Relaxed structures from a DFT study of an interstitial O2 molecule in amorphous In-Ga-Zn oxide (In:Ga:Zn = 10:1:1)

They can include metastable forms and reference structures, such as a clean host or a free molecule. Learned potentials proposed many of the starting structures, and made any amorphous part.

A periodic cell (Ga6In60O105Zn6), relaxed in r2SCAN:
177
Lattice="13.3636 0 0 0 13.3636 0 0 0 13.3636" pbc="T T T"
In 4.378 3.285 0.064
O 11.621 6.007 0.102
In 6.276 9.979 0.182
In 10.981 3.915 0.25
O 3.4 8.109 0.287
O 1.067 6.217 0.407
O 12.799 1.076 0.559
In 8.038 3.064 0.612
In 7.929 6.353 0.735
O 4.317 5.396 0.833
O 2.408 2.878 0.868
O 12.979 3.826 0.852
O 1.312 9.787 1.014
O 2.216 13.196 0.985
Zn 8.351 12.607 1.143
O 6.684 8.142 1.294
O 4.509 10.517 1.294
In 12.682 9.341 1.518
O 10.176 9.786 1.451
In 2.777 6.625 1.626
O 7.177 4.616 1.736
O 7.95 1.2 1.8
O 7.418 11.003 1.756
O 4.833 13.206 1.877
O 4.957 2.585 2.013
In 12.98 5.781 2.007
O 10.204 12.911 1.95
In 13.071 2.293 2.212
O 10.091 3.202 2.153
In 3.034 1.421 2.283
In 2.845 9.866 2.421
Zn 5.44 4.472 2.579
O 12.299 7.639 2.637
In 8.248 9.156 2.553
O 8.781 7.055 2.663
In 6.187 1.02 2.888
Zn 5.545 7.781 2.877
O 12.572 10.938 2.851
In 5.548 11.306 2.95
In 9.859 1.281 3.036
O 1.523 5.837 3.044
O 3.641 7.954 3.121
In 10.542 11.17 3.055
O 1.334 2.445 3.521
O 12.501 4.297 3.494
Zn 10.619 7.525 3.486
O 11.889 1.522 3.759
O 5.887 6.049 3.771
O 6.422 9.33 3.843
O 3.612 11.263 3.878
In 10.48 4.143 4.019
O 1.542 9.344 4.008
O 9.816 9.258 4.053
O 6.7 12.529 4.082
O 3.54 0.954 4.289
O 4.169 3.874 4.289
In 2.165 4.363 4.274
In 7.986 6.022 4.368
O 8.421 4.004 4.528
In 0.243 10.77 4.594
O 10.248 6.11 4.81
O 6.119 1.583 4.859
Ga 3.05 12.661 4.917
O 9.146 1.128 4.994
O 10.323 11.669 5.048
In 13.094 2.64 5.108
In 2.603 7.945 5.093
Ga 4.507 2.369 5.339
O 1.239 12.408 5.413
O 2.994 5.964 5.609
In 5.107 5.544 5.707
In 7.639 2.614 5.831
In 6.294 8.984 5.892
O 11.291 3.571 5.964
O 12.416 9.959 6.014
Ga 9.627 13.015 6.017
O 1.171 3.852 6.081
O 6.931 6.893 6.066
In 10.257 9.716 6.081
In 6.256 12.676 6.072
O 0.828 7.463 6.236
O 5.831 3.646 6.403
O 4.164 8.693 6.457
O 4.04 12.498 6.476
In 11.093 5.643 6.811
O 8.266 9.092 6.798
O 13.252 1.456 6.925
O 3.563 2.212 6.958
Ga 12.857 8.441 6.95
O 8.169 12.438 6.989
O 11.09 7.777 7.079
O 6.012 10.721 7.061
In 1.479 5.706 7.246
O 10.773 0.013 7.445
In 11.05 2.021 7.364
In 0.658 12.705 7.414
O 8.761 2.235 7.53
O 9.15 5.377 7.526
O 6.155 0.81 7.562
In 3.895 10.6 7.593
O 4.832 5.705 7.775
In 1.552 2.496 7.851
In 8.15 7.157 7.936
O 12.828 5.298 8.015
O 10.335 10.431 8.084
O 1.807 10.882 8.117
In 4.209 0.471 8.24
In 4.654 3.684 8.25
In 8.127 10.642 8.283
O 2.061 0.451 8.612
O 2.46 4.278 8.636
O 13.001 8.836 8.726
In 7.935 0.631 8.751
O 2.297 7.016 8.751
In 4.468 7.418 8.802
In 8.778 3.823 8.967
O 10.928 3.144 9.051
O 13.001 12.553 9.235
In 10.97 12.073 9.293
O 6.54 7.28 9.359
In 11.022 8.672 9.393
In 1.556 8.911 9.427
O 3.795 9.309 9.385
O 4.056 12.04 9.356
O 6.398 3.636 9.508
O 8.976 8.371 9.471
O 8.95 12.325 9.602
O 4.197 2.071 9.674
In 12.546 4.263 9.843
O 0.6 2.528 9.869
O 6.909 10.417 9.942
In 2.018 12.04 10.123
O 6.626 0.15 10.345
Zn 13.078 0.861 10.329
O 8.609 2.142 10.295
O 8.577 5.422 10.253
In 2.371 5.61 10.397
In 6.496 5.393 10.573
O 11.56 6.942 10.592
O 4.37 6.185 10.724
In 4.961 10.688 10.717
O 10.963 10.345 10.844
O 1.025 10.372 10.921
O 11.284 0.678 10.99
In 2.577 1.934 11.007
In 5.981 1.947 10.98
In 7.509 8.445 11.009
Ga 10.241 2.238 11.118
O 0.495 5.134 11.242
O 1.55 7.758 11.32
O 11.149 3.904 11.446
In 7.784 11.998 11.356
O 1.316 0.273 11.512
In 10.038 5.962 11.652
Zn 12.674 10.588 11.717
O 2.924 3.892 11.752
O 5.512 8.918 11.854
O 3.241 11.24 11.956
In 13.042 6.999 12.16
O 4.201 1.279 12.325
O 6.722 6.458 12.309
O 8.114 10.058 12.332
O 5.896 11.789 12.439
O 9.089 7.622 12.539
In 2.204 9.432 12.53
O 6.345 3.222 12.566
In 4.792 7.025 12.653
In 10.092 9.472 12.73
O 9.159 12.6 12.785
O 12.255 8.944 12.877
O 9.925 2.072 13.024
O 12.666 12.029 12.978
In 1.284 4.218 13.072
In 11.012 0.091 13.158
O 9.087 4.792 13.208
In 4.13 12.659 13.337
Ga 0.698 13.208 13.325

A periodic cell (Ga6In60O107Zn6, charge -1, net moment 1 μB), relaxed in r2SCAN:
179
Lattice="13.3636 0 0 0 13.3636 0 0 0 13.3636" pbc="T T T"
In 4.396 3.248 0.069
O 11.604 5.897 0.124
In 6.254 9.989 0.151
In 10.925 3.815 0.295
O 3.408 8.099 0.277
O 12.918 1.053 0.397
O 1.044 6.101 0.459
In 8.072 6.524 0.712
O 2.275 13.115 0.694
O 4.323 5.4 0.882
In 7.823 3.283 0.977
O 1.317 9.762 0.972
O 2.555 2.836 1.064
O 12.928 3.714 1.066
Zn 8.418 12.607 1.093
O 6.664 8.212 1.289
O 4.497 10.626 1.259
O 10.125 9.846 1.427
In 12.701 9.26 1.5
In 2.748 6.647 1.624
O 5.756 2.835 1.698
O 7.395 11.061 1.713
O 4.69 0.054 1.845
O 7.951 1.133 1.76
O 10.278 12.954 1.937
O 7.302 5.05 2.029
O 9.841 3.25 2.138
In 12.958 5.733 2.099
In 13.024 1.974 2.238
In 2.802 1.151 2.307
In 2.814 9.95 2.406
Zn 5.399 4.64 2.558
O 8.836 7.215 2.63
O 12.259 7.607 2.636
In 8.26 9.252 2.555
O 12.546 10.809 2.82
In 6.173 1.051 2.861
Zn 5.523 7.869 2.853
In 5.563 11.305 2.946
In 9.718 1.284 3.021
In 10.569 11.199 3.04
O 1.528 5.921 3.104
O 3.62 8.03 3.059
O 1.344 12.912 3.068
O 0.09 13.308 3.236
O 1.197 2.529 3.561
Zn 10.608 7.533 3.558
O 11.617 1.899 3.779
O 12.421 4.571 3.753
O 5.755 6.174 3.823
O 6.438 9.398 3.825
O 3.653 11.294 3.86
O 4.142 3.75 4.007
In 10.424 4.08 4.05
O 1.525 9.385 3.982
O 6.696 12.567 4.036
In 7.908 5.937 4.106
O 9.841 9.326 4.059
In 2.196 4.369 4.232
O 3.481 0.97 4.3
O 8.358 3.942 4.541
In 0.246 10.857 4.539
O 6.069 1.585 4.838
O 10.1 6.096 4.794
Ga 3.041 12.658 4.926
O 9.048 1.094 4.991
In 2.601 7.947 5.022
O 10.406 11.729 5.039
In 13.046 2.856 5.111
Ga 4.464 2.411 5.269
O 3.037 5.953 5.579
O 1.322 12.283 5.58
In 5.145 5.682 5.782
In 7.571 2.59 5.871
In 6.318 8.983 5.868
O 11.231 3.612 6.048
O 6.956 6.903 6.044
O 12.467 10.008 6.008
In 6.276 12.676 6.045
Ga 9.637 13.032 6.014
O 1.232 3.906 6.094
In 10.303 9.751 6.075
O 5.742 3.704 6.313
O 0.92 7.51 6.294
O 4.168 8.763 6.293
O 4.091 12.492 6.45
In 11.078 5.676 6.769
O 8.295 9.091 6.78
O 13.233 1.509 6.877
O 3.566 2.231 6.92
Ga 12.906 8.485 6.929
O 11.148 7.795 7.009
O 6.042 10.715 7.047
O 8.18 12.42 6.967
In 1.533 5.721 7.274
In 11.083 2.025 7.395
In 0.641 12.696 7.44
O 10.761 0.022 7.462
O 6.194 0.843 7.524
O 8.767 2.243 7.53
In 3.91 10.557 7.54
O 9.196 5.399 7.62
In 1.552 2.504 7.812
O 4.795 5.732 7.818
In 8.114 7.141 7.914
O 12.841 5.297 8.002
O 10.355 10.418 8.088
In 4.225 0.476 8.182
In 4.658 3.699 8.225
O 1.847 10.819 8.169
In 8.139 10.629 8.253
O 2.081 0.454 8.566
In 7.958 0.631 8.744
O 2.478 4.253 8.685
O 13.009 8.813 8.729
O 2.329 6.961 8.84
In 8.778 3.816 8.983
In 4.521 7.327 9.032
O 10.938 3.092 9.119
O 13.013 12.503 9.221
O 4.108 12.032 9.294
In 10.971 12.07 9.307
O 6.446 3.621 9.413
O 6.584 7.172 9.433
In 11.034 8.61 9.383
In 1.575 8.863 9.421
O 3.842 9.263 9.351
O 8.997 8.315 9.456
O 4.222 2.068 9.634
O 8.943 12.302 9.579
O 0.6 2.523 9.83
In 12.533 4.301 9.845
O 6.938 10.379 9.919
In 2.074 11.981 10.075
Zn 13.087 0.853 10.25
O 6.647 0.147 10.342
O 8.621 2.115 10.311
O 8.59 5.327 10.367
In 2.347 5.548 10.492
O 11.6 6.851 10.577
In 4.992 10.661 10.653
In 6.556 5.17 10.823
O 4.377 6.063 10.848
O 10.963 10.296 10.828
O 11.285 0.593 10.868
In 2.589 1.917 10.932
In 6.014 1.965 10.933
O 1.054 10.325 10.917
In 7.521 8.368 10.999
Ga 10.289 2.205 11.089
O 0.48 5.044 11.327
In 7.805 11.961 11.33
O 1.346 0.233 11.378
O 1.542 7.702 11.353
O 11.161 3.889 11.479
In 10.085 5.885 11.691
Zn 12.691 10.478 11.674
O 5.482 8.907 11.828
O 2.829 3.8 11.867
O 3.291 11.206 11.878
In 13.042 6.92 12.198
O 4.274 1.31 12.278
O 6.234 3.516 12.328
O 6.79 6.552 12.343
O 8.079 9.99 12.306
O 5.931 11.796 12.405
O 9.205 7.613 12.538
In 2.243 9.414 12.502
In 4.843 7.018 12.714
In 10.084 9.539 12.721
O 9.261 12.412 12.754
O 12.244 8.877 12.87
O 12.669 11.961 12.893
O 10.114 1.949 12.988
In 11.066 0.043 13.084
Ga 0.724 13.113 13.146
In 1.217 4.064 13.214
O 8.998 4.721 13.259
In 4.189 12.675 13.258

A periodic cell (Ga6In60O107Zn6, charge -1, net moment 1 μB), relaxed in HSE06:
179
Lattice="13.3636 0 0 0 13.3636 0 0 0 13.3636" pbc="T T T"
In 4.4 3.243 0.065
O 11.604 5.884 0.103
In 6.277 9.997 0.153
In 10.935 3.819 0.276
O 3.403 8.08 0.252
O 12.927 1.047 0.421
O 1.041 6.098 0.453
In 8.057 6.518 0.715
O 2.289 13.115 0.667
O 4.319 5.404 0.885
O 12.936 3.713 1.042
O 1.343 9.752 0.987
O 2.572 2.828 1.054
In 7.879 3.294 1.092
Zn 8.433 12.607 1.112
O 6.678 8.223 1.296
O 4.524 10.613 1.274
O 10.085 9.858 1.434
In 12.745 9.244 1.519
In 2.752 6.645 1.611
O 5.795 2.844 1.672
O 7.394 11.062 1.732
O 4.696 0.086 1.81
O 7.97 1.145 1.815
O 10.278 12.934 1.964
O 7.306 5.068 2.057
In 12.97 5.723 2.091
In 13.033 1.994 2.239
O 9.866 3.239 2.153
In 2.819 1.14 2.283
In 2.839 9.939 2.41
Zn 5.392 4.642 2.559
O 8.827 7.214 2.635
O 12.257 7.589 2.613
In 8.263 9.246 2.558
O 12.546 10.774 2.846
In 6.168 1.048 2.854
Zn 5.532 7.864 2.863
In 9.752 1.267 3.04
O 3.621 8.02 3.049
In 5.576 11.278 2.96
O 1.539 5.895 3.073
In 10.578 11.179 3.052
O 1.355 12.943 3.067
O 0.118 13.313 3.226
O 1.188 2.55 3.561
Zn 10.607 7.531 3.555
O 12.411 4.565 3.723
O 11.638 1.899 3.775
O 5.771 6.173 3.849
O 6.449 9.392 3.842
O 3.656 11.3 3.837
O 4.127 3.748 3.995
O 1.549 9.38 3.986
In 10.43 4.09 4.054
In 7.913 5.944 4.112
O 9.841 9.318 4.068
O 6.628 12.579 4.062
In 2.198 4.378 4.234
O 3.484 0.962 4.283
O 8.371 3.96 4.545
In 0.255 10.817 4.557
O 6.079 1.633 4.805
O 10.102 6.091 4.797
Ga 3.041 12.652 4.913
O 9.058 1.096 4.99
In 2.614 7.953 5.032
O 10.367 11.71 5.044
In 13.05 2.871 5.105
Ga 4.462 2.413 5.251
O 3.044 5.967 5.573
O 1.321 12.258 5.577
In 5.147 5.694 5.799
In 7.571 2.605 5.851
In 6.32 8.984 5.88
O 11.234 3.624 6.039
O 12.459 9.991 6.008
Ga 9.618 13.028 6.013
O 1.231 3.928 6.085
O 6.945 6.919 6.072
In 10.296 9.742 6.084
In 6.26 12.649 6.069
O 5.735 3.716 6.306
O 0.932 7.522 6.309
O 4.166 8.79 6.274
O 4.072 12.472 6.45
In 11.063 5.676 6.784
O 8.288 9.1 6.802
O 13.233 1.537 6.863
O 3.566 2.232 6.905
Ga 12.898 8.473 6.939
O 11.147 7.788 6.999
O 8.165 12.416 6.968
O 6.031 10.705 7.054
In 1.525 5.728 7.275
In 11.086 2.033 7.374
In 0.679 12.663 7.444
O 10.726 0.05 7.455
O 6.172 0.807 7.529
O 8.735 2.26 7.519
O 9.196 5.421 7.648
In 3.909 10.546 7.552
In 1.555 2.502 7.792
O 4.769 5.735 7.824
In 8.104 7.151 7.932
O 12.833 5.305 8.008
O 10.342 10.418 8.095
In 4.207 0.467 8.167
In 4.658 3.697 8.208
O 1.859 10.819 8.193
In 8.133 10.644 8.255
O 2.078 0.447 8.547
In 7.951 0.649 8.746
O 2.47 4.251 8.663
O 12.999 8.809 8.734
O 2.312 6.956 8.86
In 8.787 3.817 8.982
O 10.952 3.103 9.083
In 4.512 7.311 9.058
O 12.979 12.505 9.169
O 4.116 12.027 9.302
In 10.953 12.083 9.282
O 6.43 3.625 9.398
O 6.577 7.172 9.446
In 11.026 8.632 9.407
In 1.555 8.852 9.445
O 3.846 9.249 9.351
O 8.998 8.296 9.472
O 4.194 2.062 9.61
O 8.936 12.315 9.572
O 0.611 2.513 9.811
In 12.551 4.268 9.831
O 6.948 10.39 9.923
In 2.107 11.963 10.092
Zn 13.099 0.832 10.22
O 8.655 2.121 10.281
O 6.674 0.181 10.36
O 8.583 5.296 10.389
In 2.341 5.515 10.472
O 11.569 6.907 10.617
In 5.004 10.644 10.654
In 6.553 5.156 10.825
O 10.957 10.291 10.848
O 11.298 0.602 10.861
In 2.583 1.911 10.926
In 5.962 1.97 10.909
O 4.346 6.07 10.855
O 1.055 10.338 10.922
In 7.524 8.374 11.004
Ga 10.3 2.206 11.085
O 0.477 5.053 11.305
In 7.813 11.974 11.332
O 1.357 0.222 11.358
O 1.506 7.731 11.367
O 11.155 3.901 11.45
In 10.076 5.881 11.69
Zn 12.686 10.483 11.689
O 5.511 8.907 11.837
O 2.797 3.782 11.86
O 3.308 11.179 11.879
In 13.031 6.918 12.191
O 4.257 1.302 12.258
O 6.138 3.536 12.253
O 6.779 6.539 12.346
O 8.102 9.996 12.303
O 5.932 11.787 12.396
In 2.236 9.412 12.507
O 9.19 7.594 12.554
In 4.843 7.017 12.702
In 10.09 9.496 12.74
O 9.234 12.487 12.753
O 12.243 8.886 12.907
O 12.671 11.988 12.879
O 10.165 1.959 12.981
In 11.073 0.05 13.068
Ga 0.73 13.127 13.14
In 1.227 4.075 13.215
In 4.198 12.677 13.242
O 8.991 4.703 13.292

A periodic cell (Ga6In60O107Zn6, charge -2), relaxed in r2SCAN:
179
Lattice="13.3636 0 0 0 13.3636 0 0 0 13.3636" pbc="T T T"
In 4.411 3.276 0.073
O 11.635 5.835 0.128
In 6.236 10.01 0.109
In 10.959 3.772 0.335
O 3.324 8.124 0.261
O 1.05 6.069 0.461
O 2.32 12.987 0.641
O 12.926 0.706 0.666
In 8.053 6.523 0.702
Ga 0.568 12.464 0.747
O 4.307 5.442 0.884
O 1.238 10.058 0.898
In 7.826 3.299 1.032
O 2.587 2.808 1.069
O 12.975 3.596 1.053
Zn 8.378 12.672 1.078
O 4.473 10.608 1.216
O 6.62 8.23 1.258
In 12.629 9.281 1.433
O 10.027 9.81 1.403
In 2.726 6.669 1.638
O 4.835 0.018 1.731
O 5.72 2.863 1.74
O 7.356 11.102 1.673
O 7.983 1.201 1.786
O 7.278 5.072 2.029
O 10.21 12.927 1.961
In 12.951 5.718 2.075
In 2.954 1.041 2.151
O 9.862 3.277 2.189
In 13.228 1.894 2.304
In 2.752 10.06 2.375
In 8.182 9.259 2.517
Zn 5.391 4.701 2.565
O 8.809 7.233 2.605
O 12.219 7.596 2.553
O 0.728 12.301 2.685
Zn 5.458 7.952 2.825
In 6.199 1.082 2.877
O 12.316 10.564 2.941
In 5.519 11.387 2.878
In 9.829 1.308 3.027
O 3.565 8.111 3.02
In 10.416 11.171 3.042
O 1.19 0.26 3.115
O 1.497 5.996 3.133
Zn 10.592 7.597 3.519
O 1.189 2.762 3.671
O 12.324 4.633 3.723
O 3.575 11.474 3.742
O 11.762 1.754 3.773
O 5.736 6.277 3.802
O 6.387 9.463 3.795
O 1.49 9.443 3.938
O 6.678 12.597 4.018
O 4.206 3.946 4.119
In 10.344 4.208 4.057
In 7.868 6.051 4.135
O 9.721 9.328 4.076
O 3.609 1.079 4.189
In 2.206 4.472 4.305
O 8.303 4.05 4.544
In 0.225 10.947 4.464
O 6.124 1.647 4.845
O 10.058 6.207 4.819
Ga 2.985 12.823 4.852
O 9.101 1.18 4.992
In 2.56 8.021 4.991
O 10.327 11.747 5.035
In 13.002 2.965 5.095
Ga 4.512 2.486 5.25
O 1.296 12.377 5.521
O 3.012 6.055 5.607
In 5.112 5.69 5.746
In 6.291 9.043 5.841
In 7.605 2.663 5.882
O 11.169 3.676 6.019
O 6.916 6.954 6.037
O 12.47 10.133 6.018
In 6.251 12.739 6.022
Ga 9.628 13.086 6.007
In 10.293 9.785 6.066
O 1.178 4.013 6.156
O 4.138 8.871 6.208
O 5.794 3.752 6.346
O 0.911 7.607 6.312
O 4.063 12.562 6.36
O 13.183 1.587 6.84
In 11.058 5.742 6.787
O 8.262 9.125 6.78
O 3.57 2.323 6.87
Ga 12.901 8.602 6.925
O 11.151 7.869 6.99
O 6.023 10.781 7.019
O 8.159 12.494 6.957
In 1.493 5.801 7.299
O 10.768 0.053 7.444
In 11.082 2.065 7.373
In 0.559 12.795 7.362
O 6.168 0.878 7.526
O 8.764 2.274 7.547
In 3.869 10.625 7.476
O 9.18 5.436 7.638
In 1.525 2.565 7.801
O 4.79 5.768 7.796
In 8.084 7.175 7.898
O 12.803 5.374 8.021
In 4.18 0.527 8.116
O 10.328 10.439 8.087
O 1.825 10.831 8.146
In 4.661 3.733 8.224
In 8.121 10.693 8.214
O 2.057 0.518 8.382
In 7.941 0.665 8.74
O 2.486 4.297 8.693
O 12.989 8.848 8.74
O 2.318 6.998 8.858
In 8.811 3.832 9.018
In 4.513 7.339 9.037
O 10.928 3.141 9.085
O 4.096 12.07 9.224
O 13.001 12.533 9.168
O 3.853 9.285 9.284
In 10.976 12.091 9.287
O 6.446 3.631 9.429
O 6.578 7.166 9.437
In 11.026 8.611 9.388
In 1.568 8.91 9.407
O 9.004 8.288 9.46
O 4.214 2.085 9.615
O 8.949 12.337 9.562
O 0.546 2.563 9.784
In 12.525 4.299 9.841
O 6.954 10.386 9.887
In 2.052 12.018 10.021
O 6.655 0.167 10.341
Zn 13.153 0.836 10.325
O 8.662 2.108 10.334
O 8.586 5.32 10.412
In 2.347 5.546 10.487
O 11.589 6.824 10.578
In 4.999 10.666 10.565
In 6.547 5.177 10.838
O 10.957 10.311 10.834
O 11.336 0.555 10.934
In 5.996 1.977 10.928
O 4.364 6.084 10.855
O 1.015 10.369 10.905
In 2.611 1.902 10.952
In 7.521 8.36 10.989
O 1.449 0.247 11.226
Ga 10.307 2.152 11.153
O 0.488 5.039 11.326
O 1.524 7.737 11.347
In 7.819 11.972 11.31
O 11.166 3.845 11.495
In 10.098 5.85 11.722
Zn 12.679 10.468 11.698
O 5.471 8.91 11.79
O 3.319 11.165 11.785
O 2.845 3.8 11.869
In 13.053 6.893 12.18
O 4.314 1.323 12.289
O 6.234 3.529 12.336
O 8.072 9.988 12.276
O 5.931 11.787 12.336
O 6.76 6.561 12.354
O 9.199 7.592 12.534
In 2.22 9.466 12.473
In 4.811 7.064 12.717
In 10.067 9.527 12.705
O 9.24 12.455 12.749
O 12.222 8.802 12.829
O 10.189 1.901 13.049
In 4.18 12.648 13.142
In 11.109 13.336 13.148
In 1.234 4.036 13.211
O 12.502 11.644 13.231
O 9.017 4.7 13.297

A periodic cell (Ga6In60O107Zn6, charge -2), relaxed in HSE06:
179
Lattice="13.3636 0 0 0 13.3636 0 0 0 13.3636" pbc="T T T"
In 4.413 3.26 0.085
O 11.641 5.81 0.1
In 6.257 10.019 0.114
O 3.337 8.092 0.228
In 10.978 3.763 0.321
O 1.05 6.059 0.448
O 2.318 12.98 0.634
O 12.911 0.736 0.686
In 8.039 6.516 0.714
Ga 0.556 12.519 0.76
O 4.3 5.427 0.897
O 1.27 9.964 0.92
O 12.987 3.595 1.042
O 2.604 2.774 1.068
Zn 8.394 12.668 1.105
In 7.894 3.306 1.163
O 4.49 10.592 1.239
O 6.63 8.242 1.267
O 9.988 9.828 1.411
In 12.685 9.255 1.456
In 2.731 6.67 1.618
O 4.838 0.023 1.721
O 5.772 2.86 1.717
O 7.345 11.11 1.693
O 8.014 1.205 1.856
O 10.222 12.913 1.991
O 7.285 5.087 2.061
In 12.967 5.718 2.059
In 2.965 1.009 2.154
O 9.894 3.262 2.211
In 13.244 1.915 2.32
In 2.768 10.046 2.385
O 12.209 7.578 2.532
In 8.177 9.265 2.523
Zn 5.389 4.703 2.566
O 8.792 7.24 2.61
O 0.709 12.335 2.687
Zn 5.46 7.956 2.836
In 6.202 1.072 2.871
O 12.339 10.55 2.941
In 5.51 11.385 2.89
O 3.559 8.101 3.012
In 10.443 11.147 3.046
O 1.186 0.262 3.099
In 9.876 1.293 3.058
O 1.508 5.976 3.097
Zn 10.582 7.603 3.512
O 1.173 2.813 3.676
O 12.294 4.662 3.689
O 3.549 11.5 3.717
O 11.793 1.768 3.784
O 5.745 6.282 3.828
O 6.393 9.465 3.808
In 10.326 4.252 4.048
O 1.521 9.457 3.966
O 6.623 12.604 4.049
O 4.196 3.936 4.098
O 9.718 9.329 4.08
O 3.585 1.065 4.202
In 7.864 6.075 4.152
In 2.225 4.498 4.304
O 8.301 4.073 4.543
In 0.231 10.927 4.479
O 6.127 1.681 4.816
O 10.039 6.222 4.825
Ga 2.96 12.809 4.876
O 9.142 1.194 5.012
In 2.583 8.039 5.01
O 10.3 11.728 5.032
In 12.989 3.065 5.069
Ga 4.506 2.485 5.228
O 1.244 12.387 5.545
O 3.03 6.075 5.601
In 5.122 5.71 5.766
In 6.309 9.052 5.845
In 7.598 2.68 5.855
O 11.15 3.728 5.987
O 12.448 10.097 5.991
Ga 9.641 13.078 6.008
O 1.187 4.057 6.149
O 6.919 6.974 6.059
In 10.288 9.772 6.072
In 6.242 12.71 6.052
O 4.17 8.882 6.18
O 5.795 3.767 6.33
O 0.929 7.626 6.328
O 4.051 12.514 6.361
O 13.139 1.717 6.808
In 11.041 5.758 6.816
O 8.264 9.136 6.805
O 3.58 2.338 6.856
Ga 12.9 8.602 6.94
O 11.15 7.868 6.982
O 6.04 10.775 7.029
O 8.174 12.519 6.974
In 0.335 13.056 7.239
In 11.004 2.114 7.309
In 1.492 5.827 7.305
O 10.87 0.073 7.371
O 6.128 0.833 7.538
O 8.727 2.283 7.533
In 3.888 10.574 7.504
O 9.173 5.462 7.669
In 1.544 2.608 7.786
O 4.792 5.758 7.806
In 8.079 7.19 7.918
O 12.805 5.394 8.023
In 4.121 0.505 8.08
O 10.321 10.452 8.089
O 1.99 0.523 8.249
In 4.677 3.719 8.205
O 1.883 10.639 8.185
In 8.127 10.711 8.223
In 7.915 0.679 8.747
O 2.499 4.305 8.676
O 12.968 8.818 8.755
O 2.325 6.985 8.885
O 10.93 3.213 8.994
In 8.827 3.834 9.025
In 4.532 7.303 9.072
O 12.999 12.53 9.087
O 4.052 12.07 9.224
O 3.962 9.248 9.294
In 10.981 12.08 9.291
O 6.433 3.612 9.419
In 11.02 8.621 9.416
In 1.553 8.877 9.426
O 6.598 7.138 9.468
O 9.004 8.289 9.476
O 4.169 2.055 9.585
O 8.967 12.368 9.559
O 0.538 2.562 9.74
In 12.535 4.277 9.819
O 6.968 10.428 9.897
In 1.98 11.977 9.895
Zn 13.16 0.831 10.291
O 8.718 2.099 10.29
O 6.685 0.195 10.369
O 8.585 5.271 10.452
In 2.35 5.504 10.475
O 11.557 6.853 10.616
In 5 10.661 10.569
In 6.548 5.149 10.845
O 11.358 0.548 10.938
In 5.924 1.966 10.906
O 4.345 6.069 10.87
O 10.968 10.309 10.854
O 1.013 10.374 10.911
In 2.622 1.86 10.97
In 7.526 8.364 11.001
O 1.466 0.21 11.13
Ga 10.309 2.126 11.179
O 0.488 5.043 11.302
In 7.833 11.98 11.314
O 1.493 7.758 11.36
O 11.167 3.819 11.466
In 10.093 5.834 11.736
Zn 12.688 10.46 11.735
O 5.523 8.904 11.807
O 3.342 11.122 11.802
O 2.808 3.755 11.867
In 13.046 6.888 12.166
O 4.292 1.291 12.285
O 6.125 3.532 12.256
O 8.105 9.993 12.276
O 5.94 11.782 12.338
O 6.756 6.526 12.371
In 2.229 9.46 12.47
O 9.186 7.567 12.553
In 4.827 7.056 12.708
In 10.075 9.478 12.729
O 9.22 12.518 12.755
O 12.21 8.8 12.868
O 10.224 1.897 13.062
In 4.173 12.619 13.132
In 1.244 4.036 13.217
O 12.526 11.671 13.242
In 11.111 13.329 13.161
O 9.021 4.675 13.341
